Relaxed crystal structures

AlSiP3 (Pnma), relaxed in r2SCAN:
{"group": "Pnma", "cell": {"a": 5.886, "b": 9.886, "c": 6.114}, "sites": [["Al", "4a", 0, 0, 0], ["Si", "4c", 0.0001, 0.25, 0.4378], ["P", "4c", 0.1136, 0.25, 0.0878], ["P", "8d", 0.1101, 0.0588, 0.6068]]}

CsAlTe3 (P21/c), relaxed in r2SCAN:
{"group": "P2_1/c", "cell": {"a": 8.282, "b": 14.111, "c": 7.336, "beta": 103.64}, "sites": [["Cs", "4e", 0.2443, 0.0794, 0.2119], ["Al", "4e", 0.322, 0.7277, 0.3378], ["Te", "4e", 0.0489, 0.6786, 0.8478], ["Te", "4e", 0.218, 0.572, 0.1504], ["Te", "4e", 0.4969, 0.1715, 0.8392]]}

InAlSe3 (P61), relaxed in r2SCAN:
{"group": "P6_1", "cell": {"a": 7.074, "c": 18.887}, "sites": [["In", "6a", -0.0004, 0.3324, 0], ["Al", "6a", 0.0199, 0.335, 0.6373], ["Se", "6a", 0.0031, 0.7118, 0.0097], ["Se", "6a", 0.0273, 0.6498, 0.3505], ["Se", "6a", 0.039, 0.3637, 0.1506]]}

InAlS3 (P61), relaxed in r2SCAN:
{"group": "P6_1", "cell": {"a": 6.777, "c": 17.971}, "sites": [["In", "6a", 0.0001, 0.3331, 0], ["Al", "6a", 0.018, 0.3337, 0.6381], ["S", "6a", 0.0053, 0.2942, 0.5115], ["S", "6a", 0.0306, 0.66, 0.3519], ["S", "6a", 0.0334, 0.3654, 0.1495]]}

BiAlO3 (R3c), relaxed in r2SCAN:
{"group": "R3c", "cell": {"a": 5.373, "c": 13.358}, "sites": [["Bi", "6a", 0, 0, 0], ["Al", "6a", 0, 0, 0.2241], ["O", "18b", 0.1352, 0.3445, 0.295]]}

InAlO3 (P63/mmc), relaxed in r2SCAN:
{"group": "P6_3/mmc", "cell": {"a": 3.251, "c": 11.871}, "sites": [["In", "2a", 0, 0, 0], ["Al", "2c", "1/3", "2/3", 0.25], ["O", "2b", 0, 0, 0.25], ["O", "4f", "1/3", "2/3", 0.0917]]}

NdAlO3 (R-3c), relaxed in r2SCAN:
{"group": "R-3c", "cell": {"a": 5.335, "c": 12.914}, "sites": [["Nd", "6a", 0, 0, 0.25], ["Al", "6b", 0, 0, 0], ["O", "18e", 0.4514, 0, 0.25]]}
